Relaxed point defects in Nb5Ge3 (I4/mcm)

Each is one defect in a periodic cell, named by the atoms that it adds and removes. Nearby atoms may have rearranged, and its site needn't be the most stable one. Unless it was free, the lattice is the bulk crystal's, which may come from another functional.

One Nb vacancy (Ge18Nb29), relaxed in r2SCAN:
47
Lattice="0 10.188 0 -10.188 0 0 5.094 -5.094 7.7064" pbc="T T T"
Ge -1.644 3.45 0.087
Ge -8.544 6.738 0.087
Nb -5.094 0 1.284
Ge 0 0 1.284
Ge -5.094 5.094 1.284
Ge -8.544 3.45 2.482
Ge -1.644 6.738 2.482
Ge -6.756 -1.662 2.583
Nb -2.27 -0.782 2.589
Nb -7.918 0.782 2.589
Ge -3.432 1.662 2.583
Nb -0.801 2.231 2.579
Nb -5.876 2.824 2.589
Nb -2.863 4.293 2.579
Nb -7.325 5.895 2.579
Nb -4.312 7.364 2.589
Nb 0.801 7.957 2.579
Nb 0 5.094 3.678
Nb -5.094 0 3.933
Ge 0 0 3.855
Ge -5.094 5.094 3.855
Nb -0.784 -2.255 5.11
Nb 0.784 2.255 5.11
Ge -1.665 3.429 5.085
Nb 2.839 4.31 5.11
Nb -2.839 5.878 5.11
Ge 1.665 6.759 5.085
Nb -5.878 -2.839 5.165
Ge -3.429 -1.665 5.19
Nb 2.255 -0.784 5.165
Nb -2.255 0.784 5.165
Ge 3.429 1.665 5.19
Nb -4.31 2.839 5.165
Nb 0 5.094 6.342
Ge 0 0 6.42
Ge -5.094 5.094 6.42
Nb -5.094 0 6.597
Nb 2.824 -4.312 7.686
Ge -1.662 -3.432 7.692
Nb -4.293 -2.863 7.697
Nb 0.782 -2.27 7.686
Nb -2.231 -0.801 7.697
Nb 2.231 0.801 7.697
Nb -0.782 2.27 7.686
Nb 4.293 2.863 7.697
Ge 1.662 3.432 7.692
Nb -2.824 4.312 7.686

One Ge vacancy (Ge17Nb30), relaxed in r2SCAN:
47
Lattice="0 10.188 0 -10.188 0 0 5.094 -5.094 7.7064" pbc="T T T"
Nb -2.237 0.774 0.059
Nb -9.414 2.237 0.059
Nb -0.774 7.951 0.059
Nb -7.951 9.414 0.059
Nb -5.094 0 1.284
Ge -5.094 5.094 1.284
Nb 0 5.094 1.284
Nb -2.237 -0.774 2.51
Nb -7.951 0.774 2.51
Nb -0.774 2.237 2.51
Nb 0.774 7.951 2.51
Ge -6.773 -1.669 2.577
Ge -3.415 1.669 2.577
Nb -5.877 2.837 2.57
Ge 1.669 3.415 2.577
Nb -2.837 4.311 2.57
Nb -7.351 5.877 2.57
Ge -1.669 6.773 2.577
Nb -4.311 7.351 2.57
Ge 0 0 3.697
Nb -5.094 0 3.858
Ge -5.094 5.094 3.891
Nb 0 5.094 3.858
Nb -5.863 -2.838 5.132
Nb -0.769 -2.256 5.144
Ge -3.406 -1.688 5.138
Nb 2.256 -0.769 5.144
Nb -2.256 0.769 5.144
Ge -6.782 1.688 5.138
Nb 0.769 2.256 5.144
Nb -4.325 2.838 5.132
Ge -1.688 3.406 5.138
Nb 2.838 4.325 5.132
Nb -2.838 5.863 5.132
Ge 1.688 6.782 5.138
Nb -5.094 0 6.417
Ge 0 0 6.384
Nb 0 5.094 6.417
Ge -5.094 5.094 6.578
Ge -1.679 -3.425 7.698
Nb 0.783 -2.257 7.705
Ge 3.425 -1.679 7.698
Nb -2.257 -0.783 7.705
Nb 2.257 0.783 7.705
Ge -3.425 1.679 7.698
Nb -0.783 2.257 7.705
Ge 1.679 3.425 7.698
